Relaxed structures: Ag2HgSiTe4

In Ag2HgSiTe4, a fraction x of the Te atoms was replaced by Se. Every composition used one cell of 16 atoms with 8 of these sites, and the atoms and the lattice relaxed.

Ag2HgSiTe4 (Pmn21), relaxed in PBEsol (our DFT code):
{"group": "Pmn2_1", "cell": {"a": 8.768, "b": 7.63, "c": 7.297}, "sites": [["Ag", "4b", 0.2459, 0.8216, 0.0006], ["Hg", "2a", 0, 0.6457, 0.5173], ["Si", "2a", 0, 0.329, 0.0153], ["Te", "2a", 0, 0.309, 0.6678], ["Te", "2a", 0, 0.6411, 0.1281], ["Te", "4b", 0.2334, 0.1629, 0.1286]]}

Ag2HgSiTe4 (Pmn21), relaxed in r2SCANh+SOC (our DFT code):
{"group": "Pmn2_1", "cell": {"a": 8.755, "b": 7.762, "c": 7.373}, "sites": [["Ag", "4b", 0.2454, 0.8229, 0.9997], ["Hg", "2a", 0, 0.6434, 0.5164], ["Si", "2a", 0, 0.3297, 0.0158], ["Te", "2a", 0, 0.3156, 0.6729], ["Te", "2a", 0, 0.634, 0.1306], ["Te", "4b", 0.2328, 0.1657, 0.1259]]}

Ag2HgSiTe4 (Pmn21), relaxed in LDA (CP2K):
{"group": "Pmn2_1", "cell": {"a": 8.723, "b": 7.595, "c": 7.266}, "sites": [["Ag", "4b", 0.2461, 0.8224, 0.0009], ["Hg", "2a", 0, 0.6461, 0.5164], ["Si", "2a", 0, 0.3294, 0.0153], ["Te", "2a", 0, 0.3098, 0.6679], ["Te", "2a", 0, 0.6415, 0.1281], ["Te", "4b", 0.2336, 0.1631, 0.1287]]}

Ag4Hg2Si2Te5Se3 (P1), relaxed in r2SCAN (our DFT code):
16
Lattice="8.9276 0.0357 -0.0685 0.03 7.3545 -0.0275 -0.0565 -0.0268 7.1836" pbc="T T T"
Hg 5.101 2.876 -0.007
Ag 1.883 6.228 0.08
Si 0.161 2.458 0.2
Se 2.073 1.45 0.814
Se 8.863 4.671 0.839
Te 7.061 1.143 0.94
Te 4.307 5.241 1.206
Ag 1.888 1.447 3.407
Hg 0.613 4.467 3.536
Ag 6.319 1.049 3.639
Si 4.584 5.007 3.723
Se 6.539 5.895 4.389
Te 4.244 2.619 4.475
Te 2.485 6.263 4.527
Te 8.608 2.275 4.808
Ag 6.582 5.868 7.006

Ag4Hg2Si2Te5Se3 (P1), relaxed in r2SCANh+SOC (our DFT code):
16
Lattice="8.8283 0.0347 -0.0626 0.0286 7.3982 -0.031 -0.0514 -0.0303 7.1816" pbc="T T T"
Hg 4.983 2.87 -0.002
Ag 1.877 6.265 0.076
Si 0.155 2.478 0.199
Se 2.05 1.445 0.814
Te 6.955 1.168 0.929
Se 8.775 4.682 0.858
Te 4.274 5.237 1.207
Ag 1.901 1.427 3.409
Hg 0.548 4.519 3.537
Ag 6.284 1.056 3.638
Si 4.533 5.026 3.722
Se 6.469 5.945 4.39
Te 4.218 2.646 4.482
Te 2.437 6.278 4.513
Te 8.54 2.314 4.811
Ag 6.539 5.92 7.007

Ag4Hg2Si2Te5Se3 (P1), relaxed in LDA (CP2K):
16
Lattice="8.4478 0.0347 -0.0185 0.0272 7.3619 -0.0359 -0.0141 -0.0353 7.1393" pbc="T T T"
Ag 1.925 6.178 0.034
Hg 4.35 2.638 0.138
Si 0.141 2.484 0.186
Te 6.593 1.132 0.931
Se 2 1.325 0.85
Se 0.028 4.652 0.908
Te 4.211 5.195 1.188
Ag 1.931 1.42 3.388
Ag 6.114 1.073 3.601
Hg 0.197 4.694 3.582
Si 4.368 4.996 3.7
Se 6.286 6.013 4.418
Te 4.104 2.637 4.477
Te 2.314 6.285 4.483
Te 8.251 2.302 4.807
Ag 6.45 5.896 6.97

Ag2HgSiTe2Se2 (Pc), relaxed in r2SCAN (our DFT code):
{"group": "Pc", "cell": {"a": 7.191, "b": 7.411, "c": 11.144, "beta": 129.8}, "sites": [["Ag", "2a", 0.1998, 0.156, 0.7099], ["Ag", "2a", 0.7664, 0.2062, 0.2456], ["Hg", "2a", 0.5282, 0.3679, 0.5384], ["Se", "2a", 0.1201, 0.1892, 0.2374], ["Se", "2a", 0.8589, 0.3763, 0.4906], ["Si", "2a", 0.988, 0.3341, 0.0156], ["Te", "2a", 0.3039, 0.3027, 0.9814], ["Te", "2a", 0.6477, 0.1458, 0.7811]]}

Ag2HgSiTe2Se2 (Pc), relaxed in r2SCANh+SOC (our DFT code):
{"group": "Pc", "cell": {"a": 7.19, "b": 7.488, "c": 11.02, "beta": 130.17}, "sites": [["Ag", "2a", 0.2129, 0.1626, 0.7193], ["Ag", "2a", 0.7795, 0.2018, 0.2595], ["Hg", "2a", 0.4972, 0.3575, 0.5147], ["Se", "2a", 0.1143, 0.1814, 0.2325], ["Se", "2a", 0.862, 0.3807, 0.4974], ["Si", "2a", 0.9855, 0.3355, 0.0114], ["Te", "2a", 0.3158, 0.3085, 0.9912], ["Te", "2a", 0.646, 0.1493, 0.7741]]}

Ag2HgSiTe2Se2 (Pc), relaxed in LDA (CP2K):
{"group": "Pc", "cell": {"a": 7.089, "b": 7.276, "c": 10.938, "beta": 129.97}, "sites": [["Ag", "2a", 0.211, 0.1594, 0.7191], ["Ag", "2a", 0.775, 0.2042, 0.256], ["Hg", "2a", 0.5015, 0.355, 0.513], ["Se", "2a", 0.1141, 0.1806, 0.2371], ["Se", "2a", 0.8644, 0.3687, 0.4966], ["Si", "2a", 0.9873, 0.3365, 0.0137], ["Te", "2a", 0.3161, 0.3017, 0.9891], ["Te", "2a", 0.6438, 0.147, 0.7755]]}

Ag2HgSiTeSe3 (Pmn21), relaxed in r2SCAN (our DFT code):
{"group": "Pmn2_1", "cell": {"a": 8.21, "b": 7.373, "c": 7.165}, "sites": [["Ag", "4b", 0.2262, 0.8242, 0.9839], ["Hg", "2a", 0, 0.6393, 0.5226], ["Se", "2a", 0, 0.6169, 0.1381], ["Se", "4b", 0.2267, 0.1647, 0.1232], ["Si", "2a", 0, 0.3268, 0.0321], ["Te", "2a", 0, 0.2983, 0.6799]]}

Ag2HgSiTeSe3 (Pmn21), relaxed in r2SCANh+SOC (our DFT code):
{"group": "Pmn2_1", "cell": {"a": 8.161, "b": 7.376, "c": 7.144}, "sites": [["Ag", "4b", 0.2269, 0.8273, 0.9846], ["Hg", "2a", 0, 0.6386, 0.5201], ["Se", "2a", 0, 0.6178, 0.1396], ["Se", "4b", 0.2274, 0.1673, 0.1227], ["Si", "2a", 0, 0.3292, 0.0323], ["Te", "2a", 0, 0.3022, 0.6803]]}

Ag2HgSiTeSe3 (Pmn21), relaxed in LDA (CP2K):
{"group": "Pmn2_1", "cell": {"a": 8.106, "b": 7.2, "c": 7.036}, "sites": [["Ag", "4b", 0.226, 0.8266, 0.9847], ["Hg", "2a", 0, 0.6451, 0.5204], ["Se", "2a", 0, 0.6259, 0.1383], ["Se", "4b", 0.2289, 0.1625, 0.126], ["Si", "2a", 0, 0.3286, 0.0315], ["Te", "2a", 0, 0.2957, 0.6754]]}

Ag2HgSiSe4 (Pmn21), relaxed in r2SCANh+SOC (our DFT code):
{"group": "Pmn2_1", "cell": {"a": 8.051, "b": 7.348, "c": 6.927}, "sites": [["Ag", "4b", 0.2412, 0.822, 0.9953], ["Hg", "2a", 0, 0.6379, 0.5214], ["Se", "2a", 0, 0.3164, 0.6867], ["Se", "2a", 0, 0.615, 0.1331], ["Se", "4b", 0.2282, 0.1673, 0.1195], ["Si", "2a", 0, 0.3268, 0.0162]]}

Ag2HgSiSe4 (Pmn21), relaxed in LDA (CP2K):
{"group": "Pmn2_1", "cell": {"a": 8.027, "b": 7.137, "c": 6.826}, "sites": [["Ag", "4b", 0.2433, 0.8196, 0.9959], ["Hg", "2a", 0, 0.6393, 0.5194], ["Se", "2a", 0, 0.3079, 0.6818], ["Se", "2a", 0, 0.6249, 0.1298], ["Se", "4b", 0.2298, 0.1635, 0.1238], ["Si", "2a", 0, 0.3253, 0.0167]]}
